Relaxed surfaces of BaLa2O4 (Pnma)

Miller indices refer to the conventional cell with roughly a = 10.7 Å, b = 3.7 Å, c = 12.7 Å. A slab's termination, or an adsorbate's site, needn't be the most stable one. Unless it was free, the lattice is the bulk crystal's, which may come from another functional.

A (001) slab with OH added as an adsorbate (8 Ba, 1 H, 16 La and 33 O atoms, net moment 0.9 μB), relaxed in r2SCAN with the first 28 atoms held:
58
Lattice="7.4054 0 0 0 10.7143 0 0 0 27.5976" pbc="T T F"
O 2.777 10.511 7.026
O 6.48 10.511 7.026
O 0.926 3.116 7.7
O 4.628 3.116 7.7
Ba 2.777 8.172 7.74
Ba 6.48 8.172 7.74
La 0.926 0.776 7.984
La 4.628 0.776 7.984
La 2.777 4.46 7.999
La 6.48 4.46 7.999
O 0.926 6.185 8.166
O 4.628 6.185 8.166
O 0.926 9.199 9.387
O 4.628 9.199 9.387
O 2.777 1.3 9.771
O 6.48 1.3 9.771
O 2.777 4.731 10.242
O 6.48 4.731 10.242
La 0.926 6.39 10.742
La 4.628 6.39 10.742
La 2.777 9.968 10.998
La 6.48 9.968 10.998
Ba 0.926 2.746 11.133
Ba 4.628 2.746 11.133
O 2.777 7.633 11.7
O 6.48 7.633 11.7
O 0.926 10.536 12.335
O 4.628 10.536 12.335
O 0.938 5.175 12.756
O 4.615 5.172 12.756
O 2.774 2.316 13.369
O 6.483 2.324 13.356
Ba 0.942 8.153 14.001
Ba 4.611 8.158 14.011
La 2.775 4.602 14.125
La 6.48 4.634 14.096
La 0.929 1.047 14.359
La 4.628 1.052 14.353
O 6.488 10.046 14.795
O 2.775 10.183 14.89
O 2.775 6.632 15.331
O 6.482 6.678 15.337
O 0.892 3.94 15.746
O 4.656 3.941 15.744
O 0.811 0.905 16.784
O 4.757 0.905 16.753
La 6.479 9.86 17.039
La 0.932 6.16 17.103
La 4.621 6.159 17.099
O 4.598 8.508 17.232
O 0.956 8.511 17.261
La 2.778 9.967 17.258
Ba 6.479 2.841 17.411
Ba 2.783 2.773 17.52
O 2.776 5.208 18.097
O 6.478 5.246 18.104
O 2.893 0.761 19.199
H 2.777 0.6 20.137

A (001) slab with OH added as an adsorbate (8 Ba, 1 H, 16 La and 33 O atoms, net moment 1 μB), relaxed in r2SCAN with the first 28 atoms held:
58
Lattice="7.4054 0 0 0 10.7143 0 0 0 27.5976" pbc="T T F"
O 2.777 10.511 7.026
O 6.48 10.511 7.026
O 0.926 3.116 7.7
O 4.628 3.116 7.7
Ba 2.777 8.172 7.74
Ba 6.48 8.172 7.74
La 0.926 0.776 7.984
La 4.628 0.776 7.984
La 2.777 4.46 7.999
La 6.48 4.46 7.999
O 0.926 6.185 8.166
O 4.628 6.185 8.166
O 0.926 9.199 9.387
O 4.628 9.199 9.387
O 2.777 1.3 9.771
O 6.48 1.3 9.771
O 2.777 4.731 10.242
O 6.48 4.731 10.242
La 0.926 6.39 10.742
La 4.628 6.39 10.742
La 2.777 9.968 10.998
La 6.48 9.968 10.998
Ba 0.926 2.746 11.133
Ba 4.628 2.746 11.133
O 2.777 7.633 11.7
O 6.48 7.633 11.7
O 0.926 10.536 12.335
O 4.628 10.536 12.335
O 0.926 5.139 12.742
O 4.629 5.152 12.731
O 2.795 2.315 13.359
O 6.462 2.316 13.36
Ba 4.628 8.176 13.993
La 2.788 4.614 14.08
La 6.469 4.614 14.08
Ba 0.925 8.185 14.069
La 0.926 1.057 14.327
La 4.628 1.042 14.415
O 2.824 10.153 14.896
O 6.434 10.154 14.896
O 2.844 6.623 15.307
O 6.413 6.623 15.307
O 4.628 3.834 15.738
O 0.926 4 15.745
O 0.93 1.029 16.641
O 0.926 8.467 16.824
O 4.63 0.903 16.999
La 0.926 6.126 17.049
La 4.629 6.198 17.1
La 2.717 9.921 17.215
La 6.536 9.92 17.215
Ba 2.769 2.837 17.428
Ba 6.492 2.836 17.428
O 4.628 8.545 17.387
O 2.78 5.228 18.082
O 6.477 5.226 18.081
O 0.92 10.533 19.014
H 0.918 10.125 19.886

A (001) slab with OH added as an adsorbate (8 Ba, 1 H, 16 La and 33 O atoms, net moment 1 μB), relaxed in r2SCAN with the first 28 atoms held:
58
Lattice="7.4054 0 0 0 10.7143 0 0 0 27.5976" pbc="T T F"
O 2.777 10.511 7.026
O 6.48 10.511 7.026
O 0.926 3.116 7.7
O 4.628 3.116 7.7
Ba 2.777 8.172 7.74
Ba 6.48 8.172 7.74
La 0.926 0.776 7.984
La 4.628 0.776 7.984
La 2.777 4.46 7.999
La 6.48 4.46 7.999
O 0.926 6.185 8.166
O 4.628 6.185 8.166
O 0.926 9.199 9.387
O 4.628 9.199 9.387
O 2.777 1.3 9.771
O 6.48 1.3 9.771
O 2.777 4.731 10.242
O 6.48 4.731 10.242
La 0.926 6.39 10.742
La 4.628 6.39 10.742
La 2.777 9.968 10.998
La 6.48 9.968 10.998
Ba 0.926 2.746 11.133
Ba 4.628 2.746 11.133
O 2.777 7.633 11.7
O 6.48 7.633 11.7
O 0.926 10.536 12.335
O 4.628 10.536 12.335
O 0.926 5.169 12.759
O 4.629 5.177 12.758
O 2.791 2.295 13.366
O 6.466 2.295 13.367
Ba 0.926 8.128 13.983
Ba 4.628 8.137 13.98
La 2.781 4.599 14.13
La 6.476 4.598 14.131
La 0.926 1.053 14.342
La 4.628 1.053 14.368
O 2.808 10.093 14.835
O 6.449 10.093 14.835
O 2.761 6.661 15.317
O 6.496 6.661 15.318
O 4.629 3.969 15.692
O 0.926 3.926 15.757
O 0.925 0.812 16.716
O 4.628 0.863 16.915
La 0.926 6.152 17.096
La 4.629 6.16 17.062
La 2.77 9.885 17.08
La 6.487 9.884 17.08
O 4.628 8.508 17.223
O 0.926 8.497 17.263
Ba 2.718 2.804 17.588
Ba 6.54 2.803 17.588
O 2.799 5.266 18.088
O 6.459 5.267 18.088
O 0.927 2.29 19.364
H 0.927 2.678 20.242

A (001) slab with OH added as an adsorbate (8 Ba, 1 H, 16 La and 33 O atoms, net moment 1 μB), relaxed in r2SCAN with the first 28 atoms held:
58
Lattice="7.4054 0 0 0 10.7143 0 0 0 27.5976" pbc="T T F"
O 2.777 10.511 7.026
O 6.48 10.511 7.026
O 0.926 3.116 7.7
O 4.628 3.116 7.7
Ba 2.777 8.172 7.74
Ba 6.48 8.172 7.74
La 0.926 0.776 7.984
La 4.628 0.776 7.984
La 2.777 4.46 7.999
La 6.48 4.46 7.999
O 0.926 6.185 8.166
O 4.628 6.185 8.166
O 0.926 9.199 9.387
O 4.628 9.199 9.387
O 2.777 1.3 9.771
O 6.48 1.3 9.771
O 2.777 4.731 10.242
O 6.48 4.731 10.242
La 0.926 6.39 10.742
La 4.628 6.39 10.742
La 2.777 9.968 10.998
La 6.48 9.968 10.998
Ba 0.926 2.746 11.133
Ba 4.628 2.746 11.133
O 2.777 7.633 11.7
O 6.48 7.633 11.7
O 0.926 10.536 12.335
O 4.628 10.536 12.335
O 0.922 5.151 12.762
O 4.633 5.152 12.762
O 2.777 2.303 13.316
O 6.48 2.256 13.376
Ba 0.922 8.096 13.996
Ba 4.632 8.097 13.996
La 2.777 4.543 14.086
La 6.479 4.566 14.098
La 0.904 1.01 14.362
La 4.65 1.01 14.365
O 6.479 10.103 14.83
O 2.777 10.214 14.811
O 2.78 6.518 15.276
O 6.48 6.54 15.369
O 4.593 3.75 15.7
O 0.961 3.757 15.703
O 1.056 8.43 16.69
O 4.498 8.43 16.692
O 0.916 0.76 16.985
O 4.638 0.76 16.985
La 6.478 9.595 17.084
La 2.776 9.885 17.051
La 0.844 6.118 17.167
La 4.71 6.118 17.17
Ba 6.479 2.639 17.336
Ba 2.776 2.863 17.396
O 6.48 4.889 18.11
O 2.778 5.236 18.086
O 6.48 7.625 18.59
H 6.484 7.057 19.366

A (001) slab with OH added as an adsorbate (8 Ba, 1 H, 16 La and 33 O atoms, net moment 1 μB), relaxed in r2SCAN with the first 28 atoms held:
58
Lattice="7.4054 0 0 0 10.7143 0 0 0 27.5976" pbc="T T F"
O 2.777 10.511 7.026
O 6.48 10.511 7.026
O 0.926 3.116 7.7
O 4.628 3.116 7.7
Ba 2.777 8.172 7.74
Ba 6.48 8.172 7.74
La 0.926 0.776 7.984
La 4.628 0.776 7.984
La 2.777 4.46 7.999
La 6.48 4.46 7.999
O 0.926 6.185 8.166
O 4.628 6.185 8.166
O 0.926 9.199 9.387
O 4.628 9.199 9.387
O 2.777 1.3 9.771
O 6.48 1.3 9.771
O 2.777 4.731 10.242
O 6.48 4.731 10.242
La 0.926 6.39 10.742
La 4.628 6.39 10.742
La 2.777 9.968 10.998
La 6.48 9.968 10.998
Ba 0.926 2.746 11.133
Ba 4.628 2.746 11.133
O 2.777 7.633 11.7
O 6.48 7.633 11.7
O 0.926 10.536 12.335
O 4.628 10.536 12.335
O 4.627 5.146 12.767
O 0.924 5.183 12.771
O 2.775 2.282 13.312
O 6.479 2.29 13.303
Ba 0.925 8.074 13.899
Ba 4.624 8.124 14.013
La 2.763 4.546 14.095
La 6.49 4.543 14.094
La 0.926 1.024 14.394
La 4.625 1.031 14.399
O 2.845 10.199 14.867
O 6.406 10.208 14.869
O 2.815 6.544 15.324
O 6.45 6.545 15.315
O 0.922 3.544 15.579
O 4.632 3.747 15.719
O 0.914 8.504 16.319
O 0.926 0.776 17.02
O 4.625 0.778 17.057
La 4.625 6.036 17.084
La 2.721 9.753 17.13
La 6.528 9.761 17.133
O 4.629 8.389 17.152
La 0.93 6.317 17.268
Ba 2.753 2.76 17.386
Ba 6.507 2.766 17.387
O 6.527 5.151 18.049
O 2.733 5.143 18.054
O 0.947 8.483 18.819
H 0.957 8.396 19.778

A (001) slab with OH added as an adsorbate (8 Ba, 1 H, 16 La and 33 O atoms, net moment 1 μB), relaxed in HSE06+D4 with the first 28 atoms held:
58
Lattice="7.4054 0 0 0 10.7143 0 0 0 27.5976" pbc="T T F"
O 2.777 10.511 7.026
O 6.48 10.511 7.026
O 0.926 3.116 7.7
O 4.628 3.116 7.7
Ba 2.777 8.172 7.74
Ba 6.48 8.172 7.74
La 0.926 0.776 7.984
La 4.628 0.776 7.984
La 2.777 4.46 7.999
La 6.48 4.46 7.999
O 0.926 6.185 8.166
O 4.628 6.185 8.166
O 0.926 9.199 9.387
O 4.628 9.199 9.387
O 2.777 1.3 9.771
O 6.48 1.3 9.771
O 2.777 4.731 10.242
O 6.48 4.731 10.242
La 0.926 6.39 10.742
La 4.628 6.39 10.742
La 2.777 9.968 10.998
La 6.48 9.968 10.998
Ba 0.926 2.746 11.133
Ba 4.628 2.746 11.133
O 2.777 7.633 11.7
O 6.48 7.633 11.7
O 0.926 10.536 12.335
O 4.628 10.536 12.335
O 0.933 5.179 12.737
O 4.619 5.177 12.737
O 2.775 2.331 13.404
O 6.479 2.348 13.387
La 6.48 4.654 14.022
Ba 0.943 8.197 13.952
Ba 4.611 8.199 13.958
La 2.776 4.636 14.1
La 0.932 1.055 14.312
La 4.62 1.057 14.308
O 6.482 10.053 14.765
O 2.774 10.16 14.839
O 6.481 6.691 15.317
O 2.773 6.642 15.361
O 0.92 4.054 15.741
O 4.629 4.056 15.741
O 0.822 0.959 16.701
O 4.729 0.962 16.687
La 0.852 6.245 16.968
La 4.697 6.241 16.967
La 6.476 9.944 16.995
O 4.635 8.547 17.206
O 0.918 8.552 17.237
La 2.777 9.916 17.162
Ba 6.478 2.94 17.294
Ba 2.781 2.665 17.417
O 6.477 5.326 18.019
O 2.775 5.18 18.242
O 2.851 0.732 19.095
H 2.647 0.546 20.009

A (001) slab with OH added as an adsorbate (8 Ba, 1 H, 16 La and 33 O atoms, net moment 1 μB), relaxed in HSE06+D4 with the first 28 atoms held:
58
Lattice="7.4054 0 0 0 10.7143 0 0 0 27.5976" pbc="T T F"
O 2.777 10.511 7.026
O 6.48 10.511 7.026
O 0.926 3.116 7.7
O 4.628 3.116 7.7
Ba 2.777 8.172 7.74
Ba 6.48 8.172 7.74
La 0.926 0.776 7.984
La 4.628 0.776 7.984
La 2.777 4.46 7.999
La 6.48 4.46 7.999
O 0.926 6.185 8.166
O 4.628 6.185 8.166
O 0.926 9.199 9.387
O 4.628 9.199 9.387
O 2.777 1.3 9.771
O 6.48 1.3 9.771
O 2.777 4.731 10.242
O 6.48 4.731 10.242
La 0.926 6.39 10.742
La 4.628 6.39 10.742
La 2.777 9.968 10.998
La 6.48 9.968 10.998
Ba 0.926 2.746 11.133
Ba 4.628 2.746 11.133
O 2.777 7.633 11.7
O 6.48 7.633 11.7
O 0.926 10.536 12.335
O 4.628 10.536 12.335
O 0.958 5.172 12.746
O 4.596 5.169 12.745
O 2.775 2.388 13.348
O 6.481 2.313 13.371
Ba 0.897 8.175 13.942
Ba 4.656 8.179 13.947
La 6.48 4.645 14.049
La 2.776 4.55 14.079
La 0.913 1.042 14.326
La 4.639 1.044 14.324
O 6.483 10.035 14.719
O 2.776 10.202 14.822
O 2.778 6.651 15.226
O 6.482 6.651 15.279
O 0.916 3.956 15.685
O 4.636 3.957 15.686
O 0.774 0.862 16.694
O 4.784 0.863 16.68
La 6.477 9.805 16.934
O 4.559 8.463 17.042
La 0.885 6.102 17.084
La 4.667 6.099 17.082
O 0.992 8.466 17.064
La 2.776 9.964 17.151
Ba 6.478 2.805 17.31
Ba 2.779 2.784 17.455
O 2.776 5.195 17.978
O 6.479 5.196 18.078
O 2.833 0.755 19.089
H 2.746 0.591 20.026

A (001) slab (8 Ba, 16 La and 32 O atoms), relaxed in HSE06+D4 with the first 28 atoms held:
56
Lattice="7.4054 0 0 0 10.7143 0 0 0 27.5976" pbc="T T F"
O 2.777 10.511 7.026
O 6.48 10.511 7.026
O 0.926 3.116 7.7
O 4.628 3.116 7.7
Ba 2.777 8.172 7.74
Ba 6.48 8.172 7.74
La 0.926 0.776 7.984
La 4.628 0.776 7.984
La 2.777 4.46 7.999
La 6.48 4.46 7.999
O 0.926 6.185 8.166
O 4.628 6.185 8.166
O 0.926 9.199 9.387
O 4.628 9.199 9.387
O 2.777 1.3 9.771
O 6.48 1.3 9.771
O 2.777 4.731 10.242
O 6.48 4.731 10.242
La 0.926 6.39 10.742
La 4.628 6.39 10.742
La 2.777 9.968 10.998
La 6.48 9.968 10.998
Ba 0.926 2.746 11.133
Ba 4.628 2.746 11.133
O 2.777 7.633 11.7
O 6.48 7.633 11.7
O 0.926 10.536 12.335
O 4.628 10.536 12.335
O 0.926 5.152 12.715
O 4.628 5.152 12.715
O 2.777 2.286 13.398
O 6.48 2.286 13.398
Ba 0.926 8.129 13.943
Ba 4.628 8.129 13.943
La 2.777 4.632 14.043
La 6.48 4.632 14.043
La 0.926 1.046 14.321
La 4.628 1.046 14.321
O 2.777 10.109 14.814
O 6.48 10.109 14.814
O 2.777 6.667 15.246
O 6.48 6.667 15.246
O 0.926 3.9 15.656
O 4.628 3.9 15.656
O 0.926 0.864 16.855
O 4.628 0.864 16.855
La 0.926 6.158 17.029
La 4.628 6.158 17.029
La 2.777 9.846 17.027
La 6.48 9.846 17.027
Ba 2.777 2.863 17.259
Ba 6.48 2.863 17.259
O 0.926 8.502 17.274
O 4.628 8.502 17.274
O 2.777 5.189 17.976
O 6.48 5.189 17.976
